Relaxed crystal structures

YCu16Zn7AlSi7Te32 (Cm), relaxed in HSEsol:
{"group": "Cm", "cell": {"a": 16.871, "b": 16.851, "c": 11.903, "beta": 90.02}, "sites": [["Y", "2a", -0.0007, 0, -0.0001], ["Al", "2a", 0.255, 0, 0.0005], ["Si", "2a", 0.5014, 0, -0.0034], ["Si", "4b", 0.2501, 0.2509, 0.0031], ["Si", "2a", 0.2501, 0, 0.5016], ["Si", "2a", 0.7499, 0, 0.5017], ["Si", "4b", 0.0002, 0.2499, 0.4986], ["Zn", "2a", 0.7454, 0, -0.0001], ["Zn", "4b", -0.0001, 0.2537, -0.0002], ["Zn", "2a", -0.0008, 0, 0.5007], ["Zn", "2a", 0.5009, 0, 0.5005], ["Zn", "4b", 0.25, 0.2507, 0.4999], ["Cu", "4b", 0.1277, 0.1283, 0.256], ["Cu", "4b", 0.3746, 0.1251, 0.2513], ["Cu", "4b", 0.6251, 0.1244, 0.2502], ["Cu", "4b", 0.8725, 0.1269, 0.2548], ["Cu", "4b", 0.1267, 0.1267, 0.7451], ["Cu", "4b", 0.3761, 0.1248, 0.7486], ["Cu", "4b", 0.6248, 0.1254, 0.7498], ["Cu", "4b", 0.8727, 0.1274, 0.7458], ["Te", "2a", 0.1399, 0, 0.1416], ["Te", "2a", 0.8619, 0, 0.141], ["Te", "4b", 0.0001, 0.1375, 0.8586], ["Te", "2a", 0.3824, 0, 0.1284], ["Te", "2a", 0.618, 0, 0.1281], ["Te", "4b", 0.5001, 0.1194, 0.8708], ["Te", "4b", 0.1294, 0.2505, 0.1298], ["Te", "4b", 0.3707, 0.2496, 0.1301], ["Te", "4b", 0.2508, 0.1297, 0.8704], ["Te", "4b", 0.7496, 0.1309, 0.8706], ["Te", "2a", 0.1295, 0, 0.6291], ["Te", "2a", 0.3709, 0, 0.6285], ["Te", "4b", 0.252, 0.1211, 0.3757], ["Te", "2a", 0.6297, 0, 0.63], ["Te", "2a", 0.8701, 0, 0.6303], ["Te", "4b", 0.748, 0.1207, 0.3748], ["Te", "4b", 0.1212, 0.2517, 0.625], ["Te", "4b", 0.879, 0.2515, 0.6247], ["Te", "4b", -0.0003, 0.1292, 0.3703], ["Te", "4b", 0.5003, 0.1292, 0.3709]]}

PbCu16Zn8Si7Te32 (P-42m), relaxed in HSEsol:
{"group": "P-42m", "cell": {"a": 11.928, "c": 11.921}, "sites": [["Pb", "1a", 0, 0, 0], ["Si", "2e", 0.5, 0, 0], ["Si", "1d", 0.5, 0.5, 0], ["Si", "4n", 0.2506, 0.2506, 0.5009], ["Zn", "1c", 0, 0, 0.5], ["Zn", "2f", 0.5, 0, 0.5], ["Zn", "1b", 0.5, 0.5, 0.5], ["Zn", "4n", 0.2533, 0.2533, 0.001], ["Cu", "8o", -0.0005, 0.2543, 0.2544], ["Cu", "8o", 0.5005, 0.2503, 0.2496], ["Te", "4n", 0.1328, 0.1328, 0.1417], ["Te", "4n", 0.3817, 0.3817, 0.1281], ["Te", "8o", 0.6197, 0.1199, 0.1275], ["Te", "4n", 0.37, 0.37, 0.6282], ["Te", "4n", 0.1307, 0.1307, 0.6277], ["Te", "8o", 0.3718, 0.1318, 0.3745]]}

BiCu16Zn7AlSi7Te32 (Cm), relaxed in HSEsol:
{"group": "Cm", "cell": {"a": 16.912, "b": 16.803, "c": 11.92, "beta": 89.88}, "sites": [["Bi", "2a", 0.0021, 0, 0.012], ["Al", "2a", 0.2563, 0, 0.0015], ["Si", "2a", 0.5022, 0, -0.0016], ["Si", "4b", 0.2499, 0.2508, 0.0028], ["Si", "2a", 0.2509, 0, 0.5019], ["Si", "2a", 0.7492, 0, 0.5008], ["Si", "4b", 0.0003, 0.2499, 0.4987], ["Zn", "2a", 0.745, 0, -0.0021], ["Zn", "4b", -0.0004, 0.2509, -0.0028], ["Zn", "2a", -0.0005, 0, 0.4993], ["Zn", "2a", 0.5009, 0, 0.5004], ["Zn", "4b", 0.2505, 0.251, 0.504], ["Cu", "4b", 0.1295, 0.1301, 0.2589], ["Cu", "4b", 0.3752, 0.1256, 0.2513], ["Cu", "4b", 0.6253, 0.1251, 0.2499], ["Cu", "4b", 0.872, 0.1273, 0.2555], ["Cu", "4b", 0.126, 0.1258, 0.7461], ["Cu", "4b", 0.3762, 0.1245, 0.75], ["Cu", "4b", 0.6242, 0.1252, 0.7502], ["Cu", "4b", 0.8717, 0.1263, 0.7451], ["Te", "2a", 0.1508, 0, 0.1531], ["Te", "2a", 0.8567, 0, 0.1444], ["Te", "4b", -0.0016, 0.1328, 0.8564], ["Te", "2a", 0.383, 0, 0.1284], ["Te", "2a", 0.6189, 0, 0.1281], ["Te", "4b", 0.5001, 0.1197, 0.8715], ["Te", "4b", 0.1287, 0.2499, 0.1282], ["Te", "4b", 0.3706, 0.25, 0.1287], ["Te", "4b", 0.2503, 0.1294, 0.8703], ["Te", "4b", 0.749, 0.1309, 0.8699], ["Te", "2a", 0.1296, 0, 0.6277], ["Te", "2a", 0.3712, 0, 0.6288], ["Te", "4b", 0.2537, 0.1226, 0.3783], ["Te", "2a", 0.6294, 0, 0.6296], ["Te", "2a", 0.8695, 0, 0.6277], ["Te", "4b", 0.7475, 0.1217, 0.3756], ["Te", "4b", 0.1203, 0.2513, 0.6264], ["Te", "4b", 0.8802, 0.2514, 0.6265], ["Te", "4b", -0.0001, 0.1294, 0.3692], ["Te", "4b", 0.5006, 0.1293, 0.3706]]}

BiCu16Zn8Si7Te31I (Cm), relaxed in HSEsol:
{"group": "Cm", "cell": {"a": 16.944, "b": 16.774, "c": 11.912, "beta": 89.58}, "sites": [["Bi", "2a", 0.0059, 0, 0.0153], ["Zn", "2a", 0.2695, 0, -0.0108], ["Si", "2a", 0.5037, 0, 0.0011], ["Si", "4b", 0.2499, 0.2499, 0.0004], ["Si", "2a", 0.2516, 0, 0.5044], ["Si", "2a", 0.7487, 0, 0.4995], ["Si", "4b", 0.001, 0.2498, 0.4987], ["Zn", "2a", 0.7446, 0, -0.0043], ["Zn", "4b", -0.0012, 0.2503, -0.0031], ["Zn", "2a", 0.0002, 0, 0.5002], ["Zn", "2a", 0.5007, 0, 0.5003], ["Zn", "4b", 0.2515, 0.2521, 0.5065], ["Cu", "4b", 0.1313, 0.1337, 0.2664], ["Cu", "4b", 0.3768, 0.1255, 0.2513], ["Cu", "4b", 0.626, 0.1265, 0.249], ["Cu", "4b", 0.8728, 0.1262, 0.253], ["Cu", "4b", 0.1244, 0.1257, 0.7488], ["Cu", "4b", 0.376, 0.1248, 0.7517], ["Cu", "4b", 0.6238, 0.1252, 0.75], ["Cu", "4b", 0.8704, 0.1255, 0.7447], ["I", "2a", 0.1658, 0, 0.1597], ["Te", "2a", 0.8602, 0, 0.1374], ["Te", "4b", -0.0044, 0.129, 0.8584], ["Te", "2a", 0.386, 0, 0.13], ["Te", "2a", 0.6208, 0, 0.1292], ["Te", "4b", 0.5, 0.1195, 0.8723], ["Te", "4b", 0.1284, 0.2482, 0.1267], ["Te", "4b", 0.3696, 0.2499, 0.1279], ["Te", "4b", 0.2493, 0.1302, 0.8691], ["Te", "4b", 0.7481, 0.1305, 0.8695], ["Te", "2a", 0.1293, 0, 0.6288], ["Te", "2a", 0.3716, 0, 0.6304], ["Te", "4b", 0.2561, 0.1235, 0.3813], ["Te", "2a", 0.6291, 0, 0.6288], ["Te", "2a", 0.8687, 0, 0.6259], ["Te", "4b", 0.7483, 0.1218, 0.374], ["Te", "4b", 0.1199, 0.2506, 0.6273], ["Te", "4b", 0.8814, 0.2511, 0.6275], ["Te", "4b", -0.0003, 0.1289, 0.3692], ["Te", "4b", 0.5014, 0.1297, 0.3706]]}

Cu16Zn8Si7PoTe32 (P-42m), relaxed in HSEsol:
{"group": "P-42m", "cell": {"a": 11.913, "c": 11.916}, "sites": [["Po", "1a", 0, 0, 0], ["Si", "2e", 0.5, 0, 0], ["Si", "1d", 0.5, 0.5, 0], ["Si", "4n", 0.2509, 0.2509, 0.5009], ["Zn", "1c", 0, 0, 0.5], ["Zn", "2f", 0.5, 0, 0.5], ["Zn", "1b", 0.5, 0.5, 0.5], ["Zn", "4n", 0.2537, 0.2537, 0.0006], ["Cu", "8o", -0.0015, 0.2559, 0.2563], ["Cu", "8o", 0.5006, 0.2505, 0.2492], ["Te", "4n", 0.1386, 0.1386, 0.1486], ["Te", "4n", 0.3812, 0.3812, 0.1286], ["Te", "8o", 0.6205, 0.1206, 0.1283], ["Te", "4n", 0.3708, 0.3708, 0.6292], ["Te", "4n", 0.1301, 0.1301, 0.6282], ["Te", "8o", 0.3736, 0.1315, 0.3742]]}

PbCu15Zn8AlSi7Te32 (P1), relaxed in HSEsol:
{"group": "P1", "cell": {"a": 11.961, "b": 12.016, "c": 11.941, "alpha": 89.71, "beta": 89.92, "gamma": 89.71}, "sites": [["Pb", "1a", 0.0117, -0.002, 0.0182], ["Si", "1a", 0.4976, -0.0011, -0.0006], ["Si", "1a", 0.0051, 0.5033, -0.0022], ["Si", "1a", 0.5023, 0.5005, 0.0029], ["Si", "1a", 0.2538, 0.2451, 0.5049], ["Si", "1a", 0.7487, 0.7503, 0.5008], ["Si", "1a", 0.2517, 0.7491, 0.4985], ["Si", "1a", 0.7484, 0.2551, 0.5001], ["Zn", "1a", 0.0064, -0.0073, 0.5035], ["Zn", "1a", 0.5041, -0.0027, 0.507], ["Zn", "1a", -0.0072, 0.5082, 0.5113], ["Zn", "1a", 0.5006, 0.502, 0.5003], ["Zn", "1a", 0.2597, 0.2633, -0.0062], ["Zn", "1a", 0.7448, 0.7474, -0.0016], ["Zn", "1a", 0.2527, 0.7482, -0.0085], ["Zn", "1a", 0.7395, 0.2377, -0.0123], ["Al", "1a", 0.0088, 0.263, 0.2557], ["Cu", "1a", -0.0018, 0.7436, 0.253], ["Cu", "1a", -0.0021, 0.2504, 0.7486], ["Cu", "1a", -0.0017, 0.7437, 0.745], ["Cu", "1a", 0.2615, -0.0026, 0.2642], ["Cu", "1a", 0.7449, -0.0024, 0.2494], ["Cu", "1a", 0.2532, -0.003, 0.7466], ["Cu", "1a", 0.7481, -0.0011, 0.7483], ["Cu", "1a", 0.4995, 0.2499, 0.2505], ["Cu", "1a", 0.5008, 0.7522, 0.2488], ["Cu", "1a", 0.5011, 0.2494, 0.7507], ["Cu", "1a", 0.4993, 0.7485, 0.7507], ["Cu", "1a", 0.2515, 0.5026, 0.2478], ["Cu", "1a", 0.7498, 0.5019, 0.2526], ["Cu", "1a", 0.253, 0.4999, 0.7507], ["Cu", "1a", 0.7485, 0.4989, 0.751], ["Te", "1a", 0.1616, 0.1563, 0.1575], ["Te", "1a", 0.8564, 0.8552, 0.1426], ["Te", "1a", 0.1329, 0.8614, 0.8541], ["Te", "1a", 0.8701, 0.1266, 0.8616], ["Te", "1a", 0.3826, 0.3822, 0.1285], ["Te", "1a", 0.6202, 0.6197, 0.1275], ["Te", "1a", 0.3836, 0.6163, 0.8728], ["Te", "1a", 0.6181, 0.381, 0.8731], ["Te", "1a", 0.6157, 0.1178, 0.1277], ["Te", "1a", 0.3771, 0.8801, 0.1261], ["Te", "1a", 0.1189, 0.3809, 0.8686], ["Te", "1a", 0.8795, 0.617, 0.8714], ["Te", "1a", 0.3787, 0.1193, 0.8705], ["Te", "1a", 0.6167, 0.881, 0.8702], ["Te", "1a", 0.8776, 0.3827, 0.1237], ["Te", "1a", 0.121, 0.621, 0.1263], ["Te", "1a", 0.3703, 0.369, 0.6281], ["Te", "1a", 0.6302, 0.6302, 0.6289], ["Te", "1a", 0.3713, 0.6305, 0.3702], ["Te", "1a", 0.629, 0.371, 0.3702], ["Te", "1a", 0.1298, 0.129, 0.6299], ["Te", "1a", 0.8687, 0.8684, 0.628], ["Te", "1a", 0.1303, 0.8666, 0.3693], ["Te", "1a", 0.8697, 0.1296, 0.3706], ["Te", "1a", 0.3787, 0.1301, 0.3816], ["Te", "1a", 0.6276, 0.8706, 0.3762], ["Te", "1a", 0.1339, 0.6287, 0.6264], ["Te", "1a", 0.8677, 0.3702, 0.6279], ["Te", "1a", 0.6328, 0.1321, 0.6258], ["Te", "1a", 0.3714, 0.8667, 0.625], ["Te", "1a", 0.8683, 0.6281, 0.3774], ["Te", "1a", 0.1341, 0.3835, 0.3873]]}

Cu16CdZn7Si7PoTe32 (P-42m), relaxed in HSEsol:
{"group": "P-42m", "cell": {"a": 11.951, "c": 11.915}, "sites": [["Po", "1a", 0, 0, 0], ["Si", "2e", 0.5, 0, 0], ["Si", "1d", 0.5, 0.5, 0], ["Si", "4n", 0.2533, 0.2533, 0.502], ["Cd", "1c", 0, 0, 0.5], ["Zn", "2f", 0.5, 0, 0.5], ["Zn", "1b", 0.5, 0.5, 0.5], ["Zn", "4n", 0.2534, 0.2534, 0.0005], ["Cu", "8o", -0.0002, 0.2579, 0.2552], ["Cu", "8o", 0.5004, 0.2506, 0.2487], ["Te", "4n", 0.1384, 0.1384, 0.1487], ["Te", "4n", 0.381, 0.381, 0.1281], ["Te", "8o", 0.6199, 0.1205, 0.1279], ["Te", "4n", 0.3726, 0.3726, 0.63], ["Te", "4n", 0.1364, 0.1364, 0.6341], ["Te", "8o", 0.3738, 0.1323, 0.3748]]}

Cu16CdZn7Si7PoTe32 (Cm), relaxed in HSEsol:
{"group": "Cm", "cell": {"a": 16.883, "b": 16.94, "c": 11.908, "beta": 90.2}, "sites": [["Te", "2a", -0.002, 0, -0.002], ["Po", "2a", 0.1341, 0, 0.1513], ["Cd", "2a", 0.0036, 0, 0.5064], ["Si", "2a", 0.504, 0, 0.0041], ["Si", "4b", 0.2545, 0.2503, 0.0053], ["Si", "2a", 0.2567, 0, 0.5067], ["Si", "2a", 0.7514, 0, 0.5081], ["Si", "4b", 0.0035, 0.254, 0.5044], ["Zn", "2a", 0.2571, 0, 0.0028], ["Zn", "2a", 0.752, 0, 0.008], ["Zn", "4b", 0.0041, 0.254, 0.0048], ["Zn", "2a", 0.5041, 0, 0.5055], ["Zn", "4b", 0.2535, 0.2499, 0.5034], ["Cu", "4b", 0.131, 0.1338, 0.2629], ["Cu", "4b", 0.3796, 0.1245, 0.2531], ["Cu", "4b", 0.6282, 0.1239, 0.2546], ["Cu", "4b", 0.8751, 0.1293, 0.2604], ["Cu", "4b", 0.1335, 0.1293, 0.7491], ["Cu", "4b", 0.3793, 0.1244, 0.756], ["Cu", "4b", 0.6297, 0.1243, 0.7568], ["Cu", "4b", 0.8764, 0.1295, 0.7511], ["Te", "2a", 0.8683, 0, 0.1555], ["Te", "4b", 0.0058, 0.1403, 0.8571], ["Te", "2a", 0.3846, 0, 0.1322], ["Te", "2a", 0.623, 0, 0.1331], ["Te", "4b", 0.5044, 0.119, 0.8766], ["Te", "4b", 0.1342, 0.2521, 0.1329], ["Te", "4b", 0.3747, 0.2496, 0.1337], ["Te", "4b", 0.2547, 0.1304, 0.8769], ["Te", "4b", 0.7548, 0.1294, 0.8781], ["Te", "2a", 0.1406, 0, 0.6398], ["Te", "2a", 0.8681, 0, 0.6415], ["Te", "4b", 0.0031, 0.137, 0.3734], ["Te", "2a", 0.3765, 0, 0.6349], ["Te", "2a", 0.6318, 0, 0.6356], ["Te", "4b", 0.5038, 0.1271, 0.3756], ["Te", "4b", 0.2566, 0.1199, 0.378], ["Te", "4b", 0.7512, 0.1202, 0.38], ["Te", "4b", 0.1253, 0.2535, 0.6302], ["Te", "4b", 0.8824, 0.2533, 0.6304]]}
